Relaxed structures: amorphous Fe44B30Co18Cr8

A learned potential made each cell by melting and quenching, and DFT then relaxed it at 0 K.

A cell of the glass, with its volume free (30 B, 18 Co, 8 Cr and 44 Fe atoms), relaxed in r2SCAN:
100
Lattice="9.9141 0 0 0 9.9141 0 0 0 9.9141" pbc="T T T"
Fe 1.036 5.413 0.034
Fe 8.482 5.685 0.069
Fe 6.801 7.589 0.214
Fe 7.871 9.738 0.275
Fe 1.598 1.48 0.439
B 4.945 6.666 0.359
B 1.497 9.004 0.526
Co 5.472 9.83 0.49
B 9.911 9.877 0.461
B 7.713 1.851 0.746
Cr 9.587 3.394 0.903
B 4.16 3.895 0.89
Fe 5.934 5.02 1.101
B 3.84 0.668 1.343
Co 2.203 3.789 1.319
Fe 3.275 5.975 1.363
Cr 3.551 8.415 1.527
Fe 5.578 2.406 1.677
B 7.505 3.152 1.851
B 8.104 4.749 1.93
B 6.987 0.69 1.953
B 6.869 8.794 2.049
Fe 9.255 1.183 2.067
Fe 1.334 7.428 2.058
Fe 9.103 8.636 2.099
Co 7.739 6.738 2.201
B 1.049 2.349 2.338
Fe 1.592 0.102 2.373
Fe 0.1 5.501 2.394
Fe 5.388 7.131 2.412
Fe 3.216 1.943 2.752
Fe 5.295 0.005 3.013
Co 4.037 4.393 2.988
B 2.15 5.407 2.971
Co 8.978 3.386 3.293
Co 6.531 4.403 3.373
B 4.975 2.728 3.629
Co 3.174 6.945 3.614
B 3.271 0.049 3.745
Co 1.574 3.722 3.711
B 0.033 9.892 3.731
Co 7.817 9.885 3.799
Fe 6.949 2.104 3.877
B 9.131 1.514 4.116
Fe 8.32 5.791 4.219
Fe 6.771 7.775 4.261
Co 9.335 7.954 4.34
B 3.38 3.019 4.562
Fe 1.671 8.755 4.58
Fe 1.716 1.365 4.717
B 9.855 4.406 4.698
Fe 1.046 6.196 4.675
Co 5.099 6.219 4.705
Co 4.608 1.284 5.019
Cr 4.235 8.6 5.044
B 6.086 9.652 5.012
B 7.639 3.988 5.113
Fe 3.13 5.046 5.229
Cr 5.293 3.77 5.464
Co 9.146 2.72 5.667
B 2.611 7.15 5.694
B 7.855 9 5.7
Fe 9.606 0.224 5.772
B 8.172 7.266 5.892
Co 7.087 1.027 6.129
Fe 1.385 3.776 6.152
Fe 6.813 5.715 6.232
Fe 9.26 5.408 6.413
Fe 3.332 2.39 6.675
Fe 0.411 7.83 6.747
B 5.513 2.162 6.782
Fe 6.217 8.159 6.764
Fe 4.269 6.349 6.947
Fe 7.291 3.434 7.095
Co 2.902 8.492 7.192
Fe 0.888 1.709 7.3
B 8.661 1.714 7.33
B 3.249 4.424 7.252
Fe 1.754 5.876 7.368
Cr 4.771 0.359 7.606
Fe 8.369 9.518 7.833
Co 8.144 7.151 7.947
B 7.955 5.123 8.049
Fe 4.974 3.59 8.194
Fe 9.578 3.812 8.197
B 2.674 1.307 8.312
B 9.873 6.205 8.372
Cr 0.949 9.602 8.374
Cr 6.641 1.473 8.64
Fe 6.096 5.758 8.615
Cr 2.077 3.398 8.715
B 6.42 9.098 8.704
Fe 4.645 7.972 8.817
Fe 3.686 5.321 9.161
Fe 9.241 1.642 9.264
Fe 2.145 7.39 9.258
Co 3.17 9.713 9.432
Fe 7.314 3.66 9.587
Fe 4.034 2.092 9.781
Co 9.644 7.749 9.892

A cell of the glass, with its volume free (30 B, 18 Co, 8 Cr and 44 Fe atoms), relaxed in r2SCAN:
100
Lattice="9.9178 0 0 0 9.9178 0 0 0 9.9178" pbc="T T T"
Fe 3.719 6.929 0.029
B 3.88 4.745 0.05
Fe 5.809 5.63 0.299
Co 6.578 7.866 0.269
B 0.346 5.382 0.351
Co 8.393 6.113 0.351
Fe 0.778 7.384 0.4
Cr 2.574 9.149 0.504
Fe 1.953 1.828 0.571
B 7.312 4.347 0.716
B 8.136 9.871 0.69
B 5.485 1.387 0.802
Fe 0.249 9.728 0.921
Fe 2.088 4.575 1.087
Fe 7.43 2.215 1.202
Fe 4.186 2.998 1.337
Fe 9.178 3.85 1.381
Fe 8.506 8.142 1.78
Co 6.519 9.861 1.834
Co 4.001 0.645 1.953
Fe 4.844 7.904 2.037
B 1.918 0.389 2.123
Fe 2.513 6.993 2.125
Fe 4.359 5.292 2.177
B 8.549 0.55 2.31
Fe 0.313 1.764 2.346
Fe 7.132 6.17 2.332
Fe 6.394 3.908 2.53
Cr 0.262 5.87 2.606
Fe 2.352 2.993 2.979
Fe 0.704 8.629 2.957
B 6.836 8.268 3.114
B 2.491 5.239 3.217
Fe 5.528 1.866 3.308
B 0.101 3.664 3.29
Fe 8.268 2.434 3.503
Fe 2.977 8.957 3.483
B 1.534 0.662 3.778
Co 8.403 4.8 3.94
Fe 7.344 0.276 4.017
Fe 5.144 9.32 3.979
B 5.96 5.238 4.063
B 6.33 6.977 4.08
Fe 8.608 7.377 4.106
Fe 4.18 4.008 4.228
Fe 4.219 6.627 4.252
Co 3.374 1.438 4.461
Fe 1.901 6.907 4.498
Co 9.483 0.178 4.573
Co 1.297 4.545 4.687
Fe 0.809 2.211 4.901
Co 6.609 3.429 5.143
B 0.36 8.087 5.06
B 8.117 1.849 5.419
B 2.721 3.151 5.459
Fe 6.952 8.37 5.479
Co 1.708 9.502 5.578
B 3.713 9.763 5.624
Co 7.044 5.899 5.714
B 3.347 7.922 5.745
Cr 5.654 1.018 5.847
B 5.241 5.019 5.837
Fe 9.74 6.07 5.777
Co 8.98 3.677 5.999
B 5.029 8.83 6.05
B 7.9 0.302 6.166
Co 3.06 5.315 6.227
Co 5.028 6.989 6.6
Fe 4.662 3.168 6.707
Fe 9.279 8.704 6.692
Cr 2.735 1.423 6.832
Fe 9.79 1.395 6.896
B 8.105 7.142 6.93
Co 1.566 7.413 6.857
Fe 1.408 3.669 7.009
B 8.243 5.244 7.129
B 6.568 4.363 7.174
Fe 7.275 2.189 7.388
B 3.373 6.85 7.749
Cr 3.561 8.936 7.717
Fe 6.506 8.904 7.703
B 8.308 0.294 7.881
Fe 4.644 5.179 8.105
Co 4.8 1.254 8.244
Co 6.899 6.298 8.22
Fe 9.662 6.231 8.258
B 1.382 1.857 8.381
Cr 1.088 9.542 8.376
B 5.187 7.439 8.606
Fe 2.069 5.492 8.729
Fe 3.143 3.131 8.827
Co 8.111 4.06 8.753
B 2.15 7.666 8.779
B 2.892 0.825 8.9
Fe 0.508 3.64 9.148
Fe 8.628 8.429 9.076
Fe 6.855 0.701 9.311
Cr 5.775 3.184 9.3
Cr 9.261 1.571 9.476
Fe 4.837 9.398 9.834

A cell of the glass, with its volume free (30 B, 18 Co, 8 Cr and 44 Fe atoms), relaxed in r2SCAN:
100
Lattice="9.9031 0 0 0 9.9031 0 0 0 9.9031" pbc="T T T"
B 0.82 3.321 0.026
B 6.302 0.931 0.069
Cr 1.455 8.598 0.243
Fe 8.762 3.752 0.357
Fe 2.559 4.74 0.389
B 6.448 6.622 0.435
Cr 4.309 7.229 0.414
B 3.942 3.191 0.457
Fe 5.119 4.891 0.671
B 3.147 9.852 0.746
Co 0.393 5.918 0.881
Fe 2.333 2.059 1.023
B 7.473 2.094 1.048
B 6.787 3.726 1.125
B 2.217 6.803 1.052
Fe 5.145 9.579 1.225
Fe 7.68 9.868 1.215
Fe 8.693 7.593 1.306
B 9.71 9.401 1.428
Fe 5.4 2.314 1.717
Fe 7.534 5.532 1.788
Co 0.851 3.758 2.021
Fe 9.395 1.539 2.091
Fe 1.546 0.12 2.181
Co 6.417 7.888 2.16
Fe 3.25 8.22 2.223
Co 3.598 3.709 2.528
B 5.81 4.336 2.636
Fe 4.745 6.281 2.716
Fe 2.224 5.703 2.837
B 1.492 2.016 2.897
Fe 7.786 3.206 2.884
Fe 0.78 7.75 2.901
Fe 3.797 0.819 2.961
B 8.083 6.97 3.177
Fe 6.431 0.588 3.252
Fe 9.514 5.342 3.342
Co 8.558 9.037 3.384
B 2.37 9.136 3.831
Co 5.634 2.932 4.146
Co 6.855 5.549 4.114
B 6.872 7.853 4.118
Fe 4.831 8.712 4.084
Fe 0.341 3.08 4.229
Fe 0.724 0.702 4.474
Fe 8.228 1.344 4.592
Cr 2.904 2.281 4.623
Fe 4.318 4.877 4.572
B 0.917 6.386 4.603
Fe 3.026 7.158 4.698
Co 2.022 4.738 5.026
Cr 7.94 3.763 5.172
Cr 8.781 7.06 5.155
Fe 1.01 8.441 5.332
B 9.016 9.182 5.379
Fe 5.282 1.078 5.484
Co 6.996 9.301 5.547
Co 3.05 9.673 5.593
Fe 5.835 6.931 5.733
B 9.426 2.317 5.986
Fe 9.73 4.739 6.028
B 7.562 5.772 6.34
B 4.352 8.225 6.301
Fe 5.914 4.288 6.44
Co 3.584 3.416 6.486
Fe 1.427 1.528 6.652
Fe 1.248 6.518 6.688
Co 7.382 2.052 6.762
Co 3.772 6.021 6.785
B 2.744 7.913 6.788
B 1.531 3.873 6.9
Fe 9.16 0.42 7.017
B 9.651 8.124 6.956
Fe 3.681 1.106 7.318
B 5.364 2.372 7.305
B 9.077 6.309 7.275
Fe 7.644 7.894 7.324
B 5.733 8.475 7.323
Co 1.429 9.095 7.753
Cr 7.964 4.362 7.864
Co 6.059 0.498 7.952
Fe 9.72 2.811 7.975
B 2.587 4.878 8.015
Fe 5.925 6.184 8.225
Fe 4.443 3.897 8.481
Fe 0.528 4.979 8.544
Cr 3.931 8.725 8.506
Fe 2.261 2.8 8.611
B 0.297 7.182 8.573
Co 2.262 6.787 8.836
B 3.953 5.777 8.886
B 2.504 0.497 9.046
Fe 6.407 2.902 9.107
Cr 9.029 8.931 9.127
Fe 8.231 1.367 9.152
Fe 8.33 6.402 9.245
Co 6.494 8.436 9.422
Co 0.601 1.038 9.51
Fe 4.34 1.389 9.559
B 6.976 4.932 9.724

A cell of the glass, with its volume free (30 B, 18 Co, 8 Cr and 44 Fe atoms), relaxed in r2SCAN:
100
Lattice="9.9314 0 0 0 9.9314 0 0 0 9.9314" pbc="T T T"
B 9.609 0.22 0.133
Co 8.74 2.177 0.054
Fe 3.934 3.076 0.06
Fe 8.839 4.789 0.149
Fe 5.463 5.17 0.106
Cr 1.723 9.362 0.347
Fe 5.521 1.085 0.408
Fe 9.542 7.282 0.444
B 3.9 9.127 0.368
Fe 7.739 9.41 0.382
Co 7.255 6.545 0.579
Fe 3.706 6.906 0.669
B 5.685 3.353 1.18
Fe 1.426 5.339 1.318
Fe 5.736 8.279 1.278
Co 0.743 1.487 1.413
Fe 3.33 0.922 1.494
B 8.739 0.845 1.647
Co 1.505 7.595 1.879
B 8.022 7.907 1.919
Fe 7.104 2.082 2.047
Fe 2.35 3.117 1.952
B 4.555 2.454 2.118
Fe 7.057 4.607 2.097
Fe 4.249 4.772 2.073
Fe 9.461 3.499 2.176
Co 3.516 8.599 2.33
Fe 9.742 9.046 2.32
Fe 9.172 6.134 2.588
B 2.951 6.354 2.675
Cr 7.301 9.645 2.86
Co 5.177 0.729 3.152
Co 6.7 6.987 3.162
Fe 1.78 0.327 3.3
B 5.381 8.654 3.276
B 1.044 2.616 3.55
Co 1.086 4.799 3.579
B 5.644 5.34 3.64
Cr 9.158 1.387 3.663
B 7.85 3.073 3.738
Fe 5.686 3.34 3.784
Fe 3.427 2.059 3.936
Fe 4.483 7.029 4.046
Cr 1.816 7.367 4.222
Fe 8.642 7.891 4.188
Co 3.492 4.898 4.255
Fe 7.644 5.014 4.45
Co 3.631 9.263 4.541
Fe 6.822 1.505 4.83
B 8.184 9.857 4.796
B 0.793 1.697 5.048
Fe 6.21 9.015 5.094
Co 9.393 3.412 5.206
Fe 9.693 6.069 5.248
Fe 0.432 9.511 5.192
Co 1.995 3.34 5.332
B 4.732 0.794 5.389
B 1.869 5.47 5.394
Fe 5.325 5.286 5.747
Fe 4.551 2.875 5.911
B 2.388 8.746 5.999
B 5.193 7.377 6.052
Cr 2.405 0.97 6.22
Fe 7.223 6.712 6.162
Fe 8.977 1.238 6.414
Fe 7.042 3.291 6.472
B 3.214 4.556 6.457
B 8.538 4.899 6.478
Fe 3.257 6.631 6.475
Co 0.93 7.583 6.548
Cr 8.462 8.708 6.618
B 0.799 2.548 6.771
Co 4.276 9.121 6.818
B 4.296 1.225 7.077
B 6.192 8.419 7.073
Cr 1.079 4.747 7.173
Fe 6.333 0.677 7.564
B 1.815 9.465 7.62
Cr 2.794 2.819 7.787
Co 9.1 3.495 7.893
Fe 4.868 4.27 7.855
Co 9.201 6.284 7.886
B 7.95 1.91 8.099
Fe 7.102 5.195 8.115
Fe 5.147 6.78 8.114
B 1.388 6.692 8.19
B 4.899 2.205 8.323
B 8.609 0.334 8.469
Fe 0.753 1.236 8.466
Fe 0.078 8.706 8.49
Fe 7.502 7.821 8.608
Co 2.912 8.028 8.56
Fe 3.456 0.582 8.788
Fe 2.927 5.301 8.92
Co 5.397 8.904 9.012
Fe 6.628 3.038 9.23
B 0.724 5.552 9.251
Fe 1.031 3.485 9.66
B 2.214 1.794 9.881
B 1.684 7.032 9.859
